Relaxed structures from a DFT study of a neutral P atom on As's site in clean GaAs(001)-c(4×4)α

They can include metastable forms and reference structures, such as a clean host or a free molecule. Learned potentials proposed many of the starting structures, and made any amorphous part.

A slab (As58Ga51H12P), relaxed in r2SCAN+rVV10 with the first 28 atoms held:
122
Lattice="11.2954 0 0 0 11.2954 0 0 0 32.5" pbc="T T F"
H 3.413 0.589 6
H 9.061 0.589 6
H 5.058 2.235 6
H 10.706 2.235 6
H 0.589 3.413 6
H 6.237 3.413 6
H 3.413 6.237 6
H 9.061 6.237 6
H 5.058 7.882 6
H 10.706 7.882 6
H 0.589 9.061 6
H 6.237 9.061 6
As 4.236 1.412 6.994
As 9.883 1.412 6.994
As 1.412 4.236 6.994
As 7.06 4.236 6.994
As 4.236 7.06 6.994
As 9.883 7.06 6.994
As 1.412 9.883 6.994
As 7.06 9.883 6.994
Ga 0 0 8.406
Ga 5.648 0 8.406
Ga 2.824 2.824 8.406
Ga 8.472 2.824 8.406
Ga 0 5.648 8.406
Ga 5.648 5.648 8.406
Ga 2.824 8.472 8.406
Ga 8.472 8.472 8.406
As 1.424 1.373 9.814
As 7.071 1.373 9.817
As 4.197 4.246 9.818
As 9.845 4.246 9.821
As 1.423 7.021 9.817
As 7.07 7.02 9.813
As 4.197 9.894 9.821
As 9.845 9.895 9.817
Ga 5.611 2.784 11.198
Ga 11.265 2.786 11.198
Ga 5.609 8.425 11.196
Ga 11.258 8.434 11.197
Ga 2.748 5.574 11.264
Ga 8.389 5.572 11.262
Ga 2.75 11.228 11.264
Ga 8.398 11.222 11.264
As 4.189 1.375 12.626
As 9.842 1.371 12.616
As 4.194 7.004 12.626
As 9.834 7.011 12.611
As 1.353 4.167 12.669
As 6.984 4.172 12.669
As 1.35 9.82 12.66
As 6.989 9.812 12.655
Ga 8.431 2.769 14.046
Ga 11.226 5.598 14.043
Ga 2.786 8.413 14.046
Ga 8.417 8.4 14.041
Ga 5.582 11.242 14.044
Ga 11.245 11.261 14.047
Ga 2.813 2.796 14.077
Ga 5.552 5.568 14.081
As 6.999 1.362 15.436
P 4.179 4.184 15.439
As 1.369 6.992 15.435
As 9.825 9.831 15.438
As 1.377 1.37 15.463
As 9.824 4.189 15.474
As 6.999 6.992 15.461
As 4.183 9.83 15.474
Ga 5.558 2.8 16.795
Ga 2.795 5.552 16.803
Ga 11.252 8.417 16.837
Ga 8.412 11.245 16.846
Ga 11.251 2.774 16.877
Ga 8.406 5.598 16.892
Ga 5.605 8.411 16.883
Ga 2.769 11.244 16.886
As 4.156 6.977 18.248
As 9.831 1.337 18.261
As 4.198 1.388 18.259
As 1.386 4.195 18.266
As 6.975 4.152 18.255
As 9.849 7.025 18.272
As 1.335 9.827 18.268
As 7.023 9.846 18.28
Ga 8.41 2.746 19.656
Ga 2.782 2.778 19.692
Ga 5.52 5.522 19.656
Ga 11.265 5.612 19.679
Ga 2.749 8.407 19.656
Ga 8.479 8.475 19.687
Ga 11.223 11.225 19.705
Ga 5.61 11.267 19.679
As 6.988 6.985 20.924
As 9.895 4.111 21.031
As 4.11 9.895 21.031
As 1.363 1.361 21.059
As 7.028 1.361 21.129
As 1.363 7.027 21.129
As 4.153 4.153 21.196
As 9.855 9.855 21.207
Ga 8.384 5.536 22.263
Ga 5.539 8.384 22.26
Ga 2.742 0.03 22.556
Ga 8.563 0.149 22.619
Ga 5.526 2.631 22.582
Ga 0.033 2.743 22.555
Ga 2.631 5.525 22.584
Ga 0.151 8.563 22.618
As 9.762 6.986 23.702
As 6.986 9.761 23.703
As 7.034 4.196 23.906
As 4.198 7.034 23.903
As 4.124 1.343 24.113
As 1.344 4.123 24.115
As 10.078 1.293 24.156
As 1.293 10.077 24.158
Ga 9.24 3.477 24.596
Ga 6.401 6.399 24.597
Ga 3.478 9.238 24.596
As 10.785 5.318 25.248
As 8.092 8.091 25.206
As 5.318 10.785 25.248

A slab (As58Ga51H12P), relaxed in r2SCAN+rVV10 with the first 28 atoms held:
122
Lattice="11.2954 0 0 0 11.2954 0 0 0 32.5" pbc="T T F"
H 3.413 0.589 6
H 9.061 0.589 6
H 5.058 2.235 6
H 10.706 2.235 6
H 0.589 3.413 6
H 6.237 3.413 6
H 3.413 6.237 6
H 9.061 6.237 6
H 5.058 7.882 6
H 10.706 7.882 6
H 0.589 9.061 6
H 6.237 9.061 6
As 4.236 1.412 6.994
As 9.883 1.412 6.994
As 1.412 4.236 6.994
As 7.06 4.236 6.994
As 4.236 7.06 6.994
As 9.883 7.06 6.994
As 1.412 9.883 6.994
As 7.06 9.883 6.994
Ga 0 0 8.406
Ga 5.648 0 8.406
Ga 2.824 2.824 8.406
Ga 8.472 2.824 8.406
Ga 0 5.648 8.406
Ga 5.648 5.648 8.406
Ga 2.824 8.472 8.406
Ga 8.472 8.472 8.406
As 1.423 1.373 9.814
As 7.072 1.373 9.818
As 4.197 4.246 9.825
As 9.845 4.246 9.814
As 1.423 7.02 9.818
As 7.07 7.02 9.813
As 4.197 9.895 9.813
As 9.845 9.894 9.825
Ga 5.617 2.785 11.204
Ga 11.258 2.785 11.192
Ga 5.609 8.433 11.188
Ga 11.258 8.426 11.205
Ga 2.741 5.573 11.271
Ga 8.395 5.573 11.256
Ga 2.749 11.221 11.256
Ga 8.399 11.229 11.271
As 4.19 1.363 12.614
As 9.841 1.383 12.628
As 4.194 7.017 12.614
As 9.835 6.998 12.623
As 1.329 4.167 12.669
As 7.008 4.171 12.67
As 1.349 9.82 12.661
As 6.99 9.812 12.655
Ga 2.775 2.759 14.041
Ga 5.591 5.606 14.044
Ga 2.781 8.409 14.046
Ga 8.423 8.404 14.041
Ga 5.587 11.246 14.044
Ga 11.239 11.257 14.047
Ga 8.468 2.806 14.083
Ga 11.188 5.561 14.081
As 7.023 1.361 15.433
As 4.179 4.185 15.441
As 1.346 6.993 15.433
As 9.825 9.831 15.44
As 1.354 1.37 15.465
P 9.825 4.188 15.471
As 7.022 6.992 15.463
As 4.183 9.83 15.473
Ga 5.598 2.761 16.832
Ga 11.211 2.812 16.838
Ga 2.754 5.591 16.841
Ga 11.247 8.42 16.839
Ga 8.416 11.242 16.848
Ga 8.446 5.56 16.851
Ga 5.61 8.408 16.882
Ga 2.764 11.248 16.884
As 9.83 1.352 18.249
As 4.198 1.374 18.271
As 1.358 4.195 18.267
As 7.003 4.152 18.255
As 4.156 6.991 18.26
As 9.849 7.011 18.261
As 1.336 9.827 18.268
As 7.022 9.846 18.28
Ga 5.528 5.521 19.645
Ga 8.418 2.746 19.667
Ga 2.773 2.779 19.683
Ga 11.256 5.613 19.689
Ga 2.75 8.417 19.669
Ga 8.476 8.464 19.676
Ga 11.224 11.235 19.694
Ga 5.608 11.257 19.691
As 6.987 6.983 20.923
As 9.895 4.111 21.047
As 4.11 9.895 21.049
As 1.362 1.362 21.058
As 7.029 1.36 21.131
As 1.362 7.028 21.131
As 4.153 4.153 21.182
As 9.855 9.855 21.192
Ga 8.378 5.536 22.269
Ga 5.539 8.378 22.266
Ga 2.739 0.037 22.562
Ga 8.565 0.144 22.615
Ga 5.522 2.632 22.578
Ga 0.037 2.741 22.561
Ga 2.634 5.523 22.579
Ga 0.148 8.568 22.614
As 9.759 6.989 23.701
As 6.988 9.758 23.704
As 7.028 4.195 23.91
As 4.198 7.029 23.908
As 4.123 1.349 24.117
As 1.35 4.123 24.117
As 10.078 1.289 24.156
As 1.29 10.077 24.159
Ga 9.238 3.475 24.59
Ga 6.4 6.398 24.605
Ga 3.476 9.238 24.591
As 10.784 5.317 25.243
As 8.092 8.091 25.211
As 5.316 10.784 25.244

A slab (As58Ga51H12P), relaxed in r2SCAN+rVV10 with the first 28 atoms held:
122
Lattice="11.2954 0 0 0 11.2954 0 0 0 32.5" pbc="T T F"
H 3.413 0.589 6
H 9.061 0.589 6
H 5.058 2.235 6
H 10.706 2.235 6
H 0.589 3.413 6
H 6.237 3.413 6
H 3.413 6.237 6
H 9.061 6.237 6
H 5.058 7.882 6
H 10.706 7.882 6
H 0.589 9.061 6
H 6.237 9.061 6
As 4.236 1.412 6.994
As 9.883 1.412 6.994
As 1.412 4.236 6.994
As 7.06 4.236 6.994
As 4.236 7.06 6.994
As 9.883 7.06 6.994
As 1.412 9.883 6.994
As 7.06 9.883 6.994
Ga 0 0 8.406
Ga 5.648 0 8.406
Ga 2.824 2.824 8.406
Ga 8.472 2.824 8.406
Ga 0 5.648 8.406
Ga 5.648 5.648 8.406
Ga 2.824 8.472 8.406
Ga 8.472 8.472 8.406
As 1.422 1.374 9.821
As 7.071 1.373 9.817
As 4.197 4.246 9.818
As 9.844 4.246 9.814
As 1.423 7.021 9.816
As 7.07 7.021 9.82
As 4.197 9.895 9.814
As 9.845 9.895 9.818
Ga 5.609 2.785 11.198
Ga 11.25 2.785 11.198
Ga 5.609 8.44 11.196
Ga 11.259 8.434 11.197
Ga 2.748 5.574 11.263
Ga 8.395 5.566 11.262
Ga 2.756 11.222 11.264
Ga 8.398 11.221 11.265
As 4.202 1.362 12.626
As 9.829 1.371 12.628
As 4.194 7.018 12.614
As 9.834 7.011 12.611
As 1.341 4.167 12.659
As 6.996 4.16 12.669
As 1.349 9.821 12.66
As 6.989 9.825 12.666
Ga 2.778 2.76 14.042
Ga 5.589 5.604 14.044
Ga 11.218 5.593 14.044
Ga 2.792 8.421 14.046
Ga 8.423 8.408 14.04
Ga 11.237 11.256 14.047
Ga 8.394 2.732 14.083
Ga 5.619 11.278 14.08
P 7.01 1.351 15.434
As 4.191 4.174 15.442
As 1.357 7.004 15.433
As 9.812 9.843 15.44
As 1.366 1.359 15.464
As 9.812 4.178 15.472
As 7.01 7.004 15.463
As 4.194 9.842 15.472
Ga 5.634 2.725 16.796
Ga 2.761 5.585 16.839
Ga 11.241 8.428 16.837
Ga 8.378 11.278 16.81
Ga 11.246 2.775 16.877
Ga 8.408 5.596 16.891
Ga 5.603 8.415 16.882
Ga 2.771 11.242 16.886
As 9.816 1.338 18.249
As 4.211 1.375 18.259
As 6.988 4.14 18.255
As 1.372 4.196 18.278
As 4.155 6.991 18.26
As 9.849 7.025 18.272
As 1.335 9.827 18.268
As 7.022 9.86 18.267
Ga 5.518 5.513 19.645
Ga 8.42 2.748 19.667
Ga 2.79 2.779 19.682
Ga 11.257 5.613 19.69
Ga 2.749 8.416 19.668
Ga 8.477 8.483 19.675
Ga 11.215 11.226 19.694
Ga 5.608 11.257 19.689
As 6.986 6.985 20.909
As 1.363 1.362 21.046
As 9.895 4.113 21.046
As 4.11 9.895 21.046
As 7.029 1.36 21.13
As 1.361 7.028 21.133
As 4.154 4.152 21.193
As 9.853 9.856 21.202
Ga 8.377 5.543 22.262
Ga 5.54 8.375 22.26
Ga 2.736 0.037 22.557
Ga 8.563 0.148 22.618
Ga 5.526 2.63 22.581
Ga 0.041 2.741 22.556
Ga 2.631 5.524 22.583
Ga 0.147 8.566 22.617
As 9.758 6.989 23.701
As 6.987 9.757 23.7
As 7.031 4.198 23.905
As 4.198 7.03 23.905
As 4.121 1.347 24.114
As 1.348 4.123 24.118
As 10.08 1.292 24.154
As 1.29 10.078 24.158
Ga 9.239 3.477 24.587
Ga 6.4 6.399 24.605
Ga 3.476 9.237 24.587
As 10.783 5.317 25.243
As 8.092 8.092 25.21
As 5.315 10.783 25.241

A slab (As58Ga51H12P), relaxed in r2SCAN+rVV10 with the first 28 atoms held:
122
Lattice="11.2954 0 0 0 11.2954 0 0 0 32.5" pbc="T T F"
H 3.413 0.589 6
H 9.061 0.589 6
H 5.058 2.235 6
H 10.706 2.235 6
H 0.589 3.413 6
H 6.237 3.413 6
H 3.413 6.237 6
H 9.061 6.237 6
H 5.058 7.882 6
H 10.706 7.882 6
H 0.589 9.061 6
H 6.237 9.061 6
As 4.236 1.412 6.994
As 9.883 1.412 6.994
As 1.412 4.236 6.994
As 7.06 4.236 6.994
As 4.236 7.06 6.994
As 9.883 7.06 6.994
As 1.412 9.883 6.994
As 7.06 9.883 6.994
Ga 0 0 8.406
Ga 5.648 0 8.406
Ga 2.824 2.824 8.406
Ga 8.472 2.824 8.406
Ga 0 5.648 8.406
Ga 5.648 5.648 8.406
Ga 2.824 8.472 8.406
Ga 8.472 8.472 8.406
As 1.423 1.373 9.814
As 7.07 1.374 9.825
As 4.196 4.246 9.819
As 9.845 4.246 9.814
As 1.422 7.021 9.824
As 7.07 7.021 9.812
As 4.197 9.895 9.814
As 9.845 9.896 9.819
Ga 5.602 2.784 11.205
Ga 11.257 2.786 11.192
Ga 5.61 8.432 11.188
Ga 11.259 8.441 11.205
Ga 2.748 5.567 11.271
Ga 8.396 5.573 11.255
Ga 2.75 11.221 11.258
Ga 8.405 11.223 11.271
As 4.176 1.363 12.627
As 9.855 1.37 12.628
As 4.193 7.017 12.614
As 9.835 7.012 12.611
As 1.341 4.155 12.669
As 6.996 4.171 12.658
As 1.348 9.832 12.672
As 6.99 9.813 12.655
Ga 8.434 2.77 14.046
Ga 5.583 5.601 14.044
Ga 11.224 5.597 14.043
Ga 2.786 8.417 14.046
Ga 8.428 8.412 14.041
Ga 5.58 11.241 14.043
Ga 2.739 2.723 14.079
Ga 11.276 11.292 14.084
As 7.011 1.35 15.434
As 4.167 4.174 15.44
As 1.357 7.004 15.434
As 9.836 9.843 15.438
P 1.365 1.359 15.462
As 9.836 4.178 15.474
As 7.01 7.004 15.462
As 4.171 9.842 15.474
Ga 11.286 2.737 16.838
Ga 5.595 2.762 16.832
Ga 2.756 5.589 16.841
Ga 11.246 8.424 16.839
Ga 8.418 11.24 16.848
Ga 2.731 11.281 16.846
Ga 8.412 5.593 16.89
Ga 5.599 8.419 16.881
As 9.844 1.338 18.25
As 4.184 1.375 18.259
As 1.372 4.182 18.266
As 6.988 4.153 18.267
As 4.155 6.992 18.26
As 9.848 7.025 18.273
As 1.335 9.842 18.256
As 7.022 9.846 18.28
Ga 8.428 2.747 19.657
Ga 2.783 2.78 19.692
Ga 5.519 5.522 19.656
Ga 11.255 5.603 19.68
Ga 2.75 8.426 19.657
Ga 8.476 8.473 19.687
Ga 11.223 11.226 19.704
Ga 5.6 11.258 19.679
As 6.986 6.985 20.926
As 9.896 4.11 21.045
As 4.109 9.897 21.045
As 1.363 1.362 21.06
As 7.029 1.36 21.117
As 1.361 7.029 21.117
As 4.153 4.154 21.195
As 9.854 9.855 21.205
Ga 8.379 5.536 22.268
Ga 5.537 8.381 22.265
Ga 2.74 0.036 22.563
Ga 8.559 0.149 22.614
Ga 5.53 2.63 22.577
Ga 0.037 2.741 22.562
Ga 2.629 5.53 22.578
Ga 0.15 8.56 22.614
As 9.76 6.986 23.703
As 6.985 9.761 23.703
As 7.031 4.195 23.911
As 4.196 7.032 23.907
As 4.128 1.348 24.114
As 1.347 4.129 24.116
As 10.074 1.291 24.155
As 1.291 10.073 24.157
Ga 9.239 3.477 24.595
Ga 6.399 6.399 24.6
Ga 3.478 9.239 24.595
As 10.784 5.318 25.248
As 8.091 8.091 25.207
As 5.318 10.785 25.247
